Relaxed structures: amorphous Ni69Co25P6

A learned potential made each cell by melting and quenching, and DFT then relaxed it at 0 K.

A cell of the glass, with its volume free (Co24Ni67P6), relaxed in r2SCAN:
97
Lattice="10.1815 0 0 0 10.1815 0 0 0 10.1815" pbc="T T T"
Ni 6.65 3.214 0.042
Ni 9.798 3.266 0.064
Co 1.851 4.349 0.097
Ni 7.133 6.523 0.137
Ni 4.18 3.748 0.237
Ni 4.999 9.615 0.288
Ni 3.115 8.108 0.576
Ni 8.265 1.581 0.676
Co 9.111 7.736 0.799
Ni 1.193 6.485 0.928
Co 7.224 9.182 1.195
Ni 6.059 1.233 1.345
Ni 3.758 1.548 1.293
Ni 3.537 5.864 1.376
Ni 9.824 0.006 1.614
Ni 1.371 2.217 1.611
Co 8.259 4.627 1.594
Ni 5.796 4.981 1.683
Ni 5.27 7.679 1.721
Co 2.128 10.076 1.713
Ni 0.492 4.394 2.018
Co 0.873 8.293 2.259
Co 9.375 2.477 2.474
Ni 3.039 3.756 2.474
Ni 7.32 6.809 2.518
Co 7.075 2.947 2.701
Ni 9.668 6.342 2.728
Ni 4.467 9.835 2.718
Co 3.112 7.8 2.819
Co 7.846 0.599 2.93
Ni 8.818 8.558 3.012
Co 1.821 5.937 3.175
Ni 5.024 1.894 3.383
Ni 2.688 1.5 3.452
Ni 4.656 6.196 3.627
Ni 6.512 8.817 3.642
Ni 0.138 0.63 3.848
P 4.807 4.018 3.755
Co 6.839 5.039 3.938
Co 9.078 4.39 3.982
Co 0.932 3.104 4.091
Ni 2.252 9.469 4.158
Ni 0.452 7.78 4.458
Ni 8.442 2.216 4.634
Ni 2.916 4.644 4.734
Ni 4.468 8.375 4.715
Co 6.615 0.716 4.901
Ni 8.592 6.649 4.884
Co 2.682 7.017 5.121
Ni 4.212 0.469 5.164
Ni 6.158 3.023 5.208
Ni 8.536 9.308 5.161
Ni 0.634 5.475 5.305
Ni 6.297 6.943 5.358
Ni 1.79 1.312 5.641
P 0.616 9.533 5.711
Ni 3.873 2.744 5.8
Ni 4.952 5.07 6.013
Co 7.568 4.645 6.117
Ni 9.654 1.102 6.302
Ni 9.7 3.492 6.309
P 1.802 3.579 6.282
Ni 6.095 9.117 6.306
Co 2.891 9.127 6.449
P 7.872 7.771 6.739
Ni 0.963 7.573 6.774
Ni 7.61 2.261 6.92
Ni 5.533 1.286 7.004
Ni 2.488 5.619 7.009
Ni 4.447 7.27 6.967
Ni 9.265 5.919 7.227
Ni 8.09 9.975 7.408
Ni 3.205 1.063 7.481
Ni 5.763 3.649 7.813
Ni 6.613 6.172 7.794
Co 1.08 2.118 7.89
Ni 0.728 9.791 7.907
Ni 3.206 3.507 8.07
Ni 4.714 9.498 8.154
Co 0.56 4.319 8.284
Ni 2.753 8.002 8.442
Ni 8.211 4.069 8.472
Co 9.037 1.754 8.581
Co 9.27 7.83 8.562
Ni 1.1 6.479 8.815
Ni 6.916 8.531 8.876
Ni 3.445 5.741 9.143
Ni 6.788 0.76 9.171
Ni 4.694 1.684 9.248
P 5.642 5.115 9.501
Ni 5.009 7.367 9.468
Co 2.808 10.153 9.542
P 2.535 2.235 9.743
Co 8.869 9.794 9.666
Ni 0.667 0.977 9.948
Ni 9.404 5.602 9.904
Ni 0.906 8.691 10.026

A cell of the glass, with its volume free (Co24Ni67P6), relaxed in r2SCAN:
97
Lattice="10.1765 0 0 0 10.1765 0 0 0 10.1765" pbc="T T T"
Ni 5.776 5.459 0.117
Ni 0.103 0.472 0.208
Ni 5.27 1.288 0.361
Ni 7.974 1.513 0.387
Ni 3.558 7.205 0.433
Ni 7.831 3.985 0.503
P 1.622 2.276 0.589
Co 5.997 7.976 0.738
Ni 8.396 8.859 0.73
Ni 3.738 4.53 0.837
Ni 8.049 6.491 0.796
Ni 1.069 6.291 1.005
Ni 4.129 9.523 1.448
Ni 5.754 3.342 1.458
Ni 0.361 8.593 1.652
Ni 6.741 10.135 1.713
Co 1.919 0.213 1.772
Ni 3.486 2.268 1.801
Co 10 2.293 1.84
Co 9.529 4.755 1.861
Ni 1.691 3.993 2.046
P 2.877 5.934 2.222
Ni 9.044 0.259 2.322
Ni 6.588 5.399 2.338
Ni 7.848 2.664 2.61
Co 4.814 7.125 2.574
Co 2.502 8.152 2.747
Ni 9.338 6.947 2.81
Ni 7.201 7.838 2.83
Ni 5.408 1.481 2.859
Ni 4.412 4.527 3.17
Co 5.43 9.355 3.403
Ni 1.694 1.956 3.484
Ni 1.056 5.853 3.541
Co 3.384 0.181 3.61
Co 10.16 3.571 3.771
Ni 1.01 9.692 3.845
Ni 8.183 4.786 3.852
Ni 7.284 0.777 4.012
Ni 8.862 9.095 4.217
Co 9.68 1.314 4.344
Ni 3.91 2.476 4.334
Ni 6.278 3.276 4.262
Co 3.288 6.384 4.403
Co 5.911 6.227 4.515
Ni 2.328 4.198 4.677
Co 8.214 6.825 4.944
P 4.539 8.1 4.92
Ni 0.366 7.628 4.964
Co 6.713 8.778 5.2
Ni 5.173 0.7 5.404
Co 2.383 0.909 5.522
Ni 9.937 5.11 5.498
Ni 8.487 2.887 5.553
Co 4.682 4.39 5.6
Ni 2.541 8.595 5.608
Ni 0.941 2.745 5.793
Ni 7.254 4.828 6.027
Ni 8.118 0.493 6.114
Ni 0.337 10.006 6.123
Ni 1.754 6.243 6.274
Ni 6.203 2.671 6.614
Co 4.226 6.416 6.601
Ni 8.74 8.356 6.589
Co 3.787 2.288 6.713
Ni 6.613 6.965 6.797
Ni 4.886 8.881 6.941
Ni 2.762 4.301 7.156
Ni 9.732 1.763 7.426
P 6.94 9.357 7.444
Ni 9.131 6.195 7.456
Co 0.771 8.164 7.499
Co 0.377 4.147 7.607
Ni 2.9 10.12 7.58
Ni 5.6 4.792 7.828
Co 8.238 3.719 7.921
Ni 5.12 0.983 8.096
Co 1.84 2.239 8.112
Co 3.01 7.709 8.089
Ni 7.527 1.431 8.182
P 0.907 0.167 8.345
Ni 1.33 6.2 8.647
Ni 9.014 9.744 8.569
Ni 5.292 7.164 8.745
Ni 3.593 5.542 8.901
P 7.431 5.564 8.865
Ni 7.666 7.724 8.861
Ni 3.957 3.047 9.064
Ni 6.27 3.006 9.249
Ni 4.37 9.215 9.347
Ni 6.658 9.838 9.53
Ni 9.852 2.792 9.622
Co 1.778 4.144 9.591
Ni 9.615 5.181 9.632
Ni 9.936 7.642 9.649
Ni 3.004 0.921 9.831
Ni 1.876 8.89 9.91

A cell of the glass, with its volume free (Co26Ni71P6), relaxed in r2SCAN:
103
Lattice="10.3736 0 0 0 10.3736 0 0 0 10.3736" pbc="T T T"
Co 7.388 1.359 0.003
Co 2.997 2.266 0.236
Ni 4.118 4.502 0.154
Co 4.471 0.491 0.521
Ni 1.747 7.981 0.514
Ni 8.279 9.392 0.507
Co 8.684 3.058 0.812
Ni 0.693 2.102 0.893
Ni 5.899 9.105 0.918
Co 9.726 7.439 0.986
Ni 4.537 6.88 1.054
Ni 7.406 7.192 1.119
Ni 2.33 5.81 1.168
Co 0.615 10.018 1.217
Ni 0.144 4.89 1.316
Ni 6.336 3.755 1.376
Ni 3.515 9.027 1.481
Ni 9.034 0.886 1.751
Ni 4.572 2.372 2.04
Ni 6.518 0.697 2.132
Co 2.538 0.853 2.053
Ni 8.267 4.928 2.096
Ni 2.145 3.474 2.347
Ni 4.143 4.945 2.482
Ni 0.8 6.932 2.697
Ni 10.01 2.986 2.764
Ni 6.261 5.888 2.804
Ni 7.447 8.964 2.809
Ni 9.806 9.007 2.912
Co 7.693 2.599 3.039
Co 5.273 8.097 2.951
Ni 3.132 7.174 3.085
Ni 1.845 9.121 3.155
Ni 8.64 6.881 3.303
Ni 4.376 10.281 3.315
Ni 0.585 0.941 3.423
Co 10.167 5.028 3.684
Co 8.498 0.512 3.949
Ni 5.654 3.734 3.916
P 5.642 1.527 3.98
Ni 3.423 2.03 4.132
P 3.369 4.166 4.327
Ni 7.939 4.572 4.399
Ni 1.88 5.69 4.594
Ni 6.625 7.317 4.678
Co 1.303 3.178 4.816
Ni 4.463 6.089 4.832
Ni 6.456 9.915 4.914
Ni 2.495 0.059 4.996
Ni 9.271 2.589 4.971
Ni 10.359 7.072 4.979
Ni 8.553 8.629 4.957
Ni 4.299 8.6 5.062
Ni 0.334 9.427 5.162
Co 2.147 7.954 5.397
P 0.595 1.117 5.601
Ni 6.97 2.144 5.564
Co 10.24 4.686 5.938
Ni 4.651 0.812 6.019
Ni 4.525 3.235 6.028
Ni 6.277 4.831 6.019
Ni 8.397 6.277 5.974
Ni 8.88 0.314 6.296
Co 3.005 4.853 6.582
P 5.795 6.877 6.592
Co 2.459 1.945 6.672
Ni 8.211 3.873 6.948
P 6.766 0.349 7.002
Co 1.259 6.397 6.957
Ni 7.458 8.259 6.993
Ni 10.232 2.403 7.131
Ni 3.737 7.167 7.167
Ni 9.921 8.165 7.162
Ni 5.27 9.095 7.205
Ni 2.962 9.68 7.158
Ni 5.846 2.397 7.742
Ni 0.633 10.348 7.659
Co 1.253 4.153 7.822
Ni 9.57 5.613 7.959
Ni 8.126 1.784 8.108
Ni 5.07 4.85 8.132
Ni 7.227 5.926 8.077
Co 3.42 3.271 8.429
Ni 1.775 8.134 8.416
Co 3.845 0.977 8.531
Ni 8.365 9.797 8.521
Ni 1.418 1.935 8.881
Ni 2.729 5.819 8.926
Ni 6.005 0.078 9.07
Ni 9.788 3.466 9.224
Ni 8.679 7.506 9.182
Co 7.247 3.699 9.271
P 4.658 6.704 9.281
Ni 6.403 8.027 9.271
Ni 4.022 8.818 9.376
Co 0.003 8.993 9.599
Ni 9.74 0.934 9.731
Co 0.545 6.275 9.674
Co 2.14 10.273 9.862
Ni 5.285 2.502 9.984
Co 1.642 4.059 10.125
Ni 8.686 5.387 10.204
Co 6.293 5.587 10.307
